Relaxed surfaces of Mo15Se19 (R-3c)

Miller indices refer to the conventional cell with roughly a = 9.5 Å, c = 58.8 Å. A slab's termination, or an adsorbate's site, needn't be the most stable one. Unless it was free, the lattice is the bulk crystal's, which may come from another functional.

A (10-14) slab with O added as an adsorbate (30 Mo, 1 O and 38 Se atoms), relaxed in RPBE with the first 38 atoms held:
69
Lattice="9.853 0 0 0 22.971 0 0 0 21.024" pbc="T T F"
Se 6.508 9.394 5.978
Se 3.344 20.879 5.978
Se 8.099 2.649 6.686
Se 1.754 14.134 6.686
Se 3.43 7.498 6.994
Mo 4.281 10.071 6.993
Se 6.423 18.983 6.994
Mo 5.572 21.556 6.993
Se 4.978 1.04 7.094
Se 4.875 12.525 7.094
Se 1.272 0.819 7.351
Se 8.581 12.305 7.351
Mo 0.564 3.296 7.474
Mo 9.288 14.782 7.474
Se 9.848 5.748 7.619
Se 0.005 17.234 7.619
Se 6.247 5.575 7.985
Se 1.927 10.543 7.963
Se 3.606 17.06 7.985
Se 7.926 22.028 7.963
Mo 5.727 8.101 8.077
Mo 4.126 19.586 8.077
Mo 6.487 10.785 8.165
Mo 3.366 22.271 8.165
Se 2.972 3.772 8.371
Se 6.881 15.258 8.371
Mo 8.903 1.425 8.789
Mo 0.95 12.91 8.789
Mo 8.3 4.103 8.855
Mo 1.553 15.589 8.855
Mo 4.066 11.434 9.243
Mo 5.787 22.92 9.243
Mo 4.066 6.117 9.281
Mo 3.372 8.776 9.262
Se 7.939 8.776 9.262
Mo 5.787 17.603 9.281
Se 1.914 20.261 9.262
Mo 6.481 20.261 9.262
Mo 1.542 1.952 9.684
Mo 0.953 4.639 9.749
Mo 8.3 13.448 9.673
Mo 8.909 16.126 9.738
Se 6.866 2.316 10.145
Se 2.985 13.777 10.152
Mo 6.397 6.79 10.324
Mo 3.37 18.258 10.359
Mo 4.126 20.936 10.448
Se 3.603 0.491 10.542
Se 1.92 7.035 10.5
Mo 5.709 9.437 10.49
Se 6.283 11.926 10.536
Se 7.926 18.494 10.561
Se 9.831 0.344 10.927
Se 0.004 11.807 10.913
Mo 9.262 2.81 11.035
Mo 0.574 14.261 11.044
Se 8.617 5.324 11.151
Se 1.272 16.736 11.174
Se 4.985 16.515 11.431
Se 4.764 5.244 11.533
Se 3.361 10.081 11.51
Mo 5.573 18.97 11.534
Se 6.425 21.544 11.528
Se 1.742 3.411 11.844
Se 8.101 14.891 11.839
Mo 3.865 7.623 12.165
Se 6.365 8.081 12.547
Se 3.347 19.646 12.55
O 3.19 7.61 13.72

A (10-14) slab (30 Mo and 38 Se atoms), relaxed in RPBE with the first 38 atoms held:
68
Lattice="9.853 0 0 0 22.971 0 0 0 21.024" pbc="T T F"
Se 6.508 9.394 5.978
Se 3.344 20.879 5.978
Se 8.099 2.649 6.686
Se 1.754 14.134 6.686
Se 3.43 7.498 6.994
Mo 4.281 10.071 6.993
Se 6.423 18.983 6.994
Mo 5.572 21.556 6.993
Se 4.978 1.04 7.094
Se 4.875 12.525 7.094
Se 1.272 0.819 7.351
Se 8.581 12.305 7.351
Mo 0.564 3.296 7.474
Mo 9.288 14.782 7.474
Se 9.848 5.748 7.619
Se 0.005 17.234 7.619
Se 6.247 5.575 7.985
Se 1.927 10.543 7.963
Se 3.606 17.06 7.985
Se 7.926 22.028 7.963
Mo 5.727 8.101 8.077
Mo 4.126 19.586 8.077
Mo 6.487 10.785 8.165
Mo 3.366 22.271 8.165
Se 2.972 3.772 8.371
Se 6.881 15.258 8.371
Mo 8.903 1.425 8.789
Mo 0.95 12.91 8.789
Mo 8.3 4.103 8.855
Mo 1.553 15.589 8.855
Mo 4.066 11.434 9.243
Mo 5.787 22.92 9.243
Mo 4.066 6.117 9.281
Mo 3.372 8.776 9.262
Se 7.939 8.776 9.262
Mo 5.787 17.603 9.281
Se 1.914 20.261 9.262
Mo 6.481 20.261 9.262
Mo 1.55 1.964 9.669
Mo 0.949 4.643 9.735
Mo 8.303 13.45 9.67
Mo 8.903 16.128 9.735
Se 6.88 2.295 10.152
Se 2.973 13.78 10.151
Mo 6.479 6.78 10.359
Mo 5.724 9.452 10.444
Mo 3.366 18.255 10.36
Mo 4.126 20.937 10.447
Se 3.605 0.493 10.537
Se 6.246 11.981 10.536
Se 1.933 7.006 10.571
Se 7.925 18.494 10.562
Se 0.004 0.322 10.907
Se 9.849 11.804 10.905
Mo 9.285 2.775 11.049
Mo 0.567 14.256 11.05
Se 8.578 5.254 11.171
Se 1.273 16.734 11.172
Se 4.861 5.031 11.434
Se 4.978 16.513 11.43
Mo 4.287 7.483 11.543
Se 3.426 10.061 11.527
Mo 5.57 18.967 11.532
Se 6.423 21.541 11.529
Se 1.751 3.42 11.839
Se 8.103 14.904 11.84
Se 3.344 19.647 12.547
Se 6.506 8.167 12.556

A (10-14) slab with CO added as an adsorbate (1 C, 30 Mo, 1 O and 38 Se atoms), relaxed in RPBE with the first 38 atoms held:
70
Lattice="9.853 0 0 0 22.971 0 0 0 21.024" pbc="T T F"
Se 6.508 9.394 5.978
Se 3.344 20.879 5.978
Se 8.099 2.649 6.686
Se 1.754 14.134 6.686
Se 3.43 7.498 6.994
Mo 4.281 10.071 6.993
Se 6.423 18.983 6.994
Mo 5.572 21.556 6.993
Se 4.978 1.04 7.094
Se 4.875 12.525 7.094
Se 1.272 0.819 7.351
Se 8.581 12.305 7.351
Mo 0.564 3.296 7.474
Mo 9.288 14.782 7.474
Se 9.848 5.748 7.619
Se 0.005 17.234 7.619
Se 6.247 5.575 7.985
Se 1.927 10.543 7.963
Se 3.606 17.06 7.985
Se 7.926 22.028 7.963
Mo 5.727 8.101 8.077
Mo 4.126 19.586 8.077
Mo 6.487 10.785 8.165
Mo 3.366 22.271 8.165
Se 2.972 3.772 8.371
Se 6.881 15.258 8.371
Mo 8.903 1.425 8.789
Mo 0.95 12.91 8.789
Mo 8.3 4.103 8.855
Mo 1.553 15.589 8.855
Mo 4.066 11.434 9.243
Mo 5.787 22.92 9.243
Mo 4.066 6.117 9.281
Mo 3.372 8.776 9.262
Se 7.939 8.776 9.262
Mo 5.787 17.603 9.281
Se 1.914 20.261 9.262
Mo 6.481 20.261 9.262
Mo 1.562 1.949 9.663
Mo 0.947 4.636 9.73
Mo 8.301 13.449 9.669
Mo 8.903 16.127 9.736
Se 6.88 2.3 10.134
Se 2.973 13.778 10.153
Mo 6.491 6.762 10.362
Mo 5.729 9.451 10.447
Mo 3.367 18.256 10.361
Mo 4.127 20.934 10.449
Se 3.595 0.48 10.544
Se 6.248 11.977 10.538
Se 1.931 7.003 10.563
Se 7.926 18.494 10.56
Se 0.016 0.298 10.88
Se 9.848 11.804 10.905
Mo 9.261 2.766 11.133
Mo 0.566 14.256 11.05
Se 8.593 5.262 11.152
Se 1.274 16.733 11.172
Se 4.886 5.024 11.425
Se 4.978 16.511 11.427
Mo 4.282 7.482 11.525
Se 3.432 10.053 11.53
Mo 5.572 18.966 11.531
Se 6.424 21.544 11.527
Se 1.787 3.421 11.812
Se 8.101 14.901 11.84
Se 6.513 8.158 12.543
Se 3.347 19.645 12.551
C 8.76 2.415 13.116
O 8.494 2.215 14.221
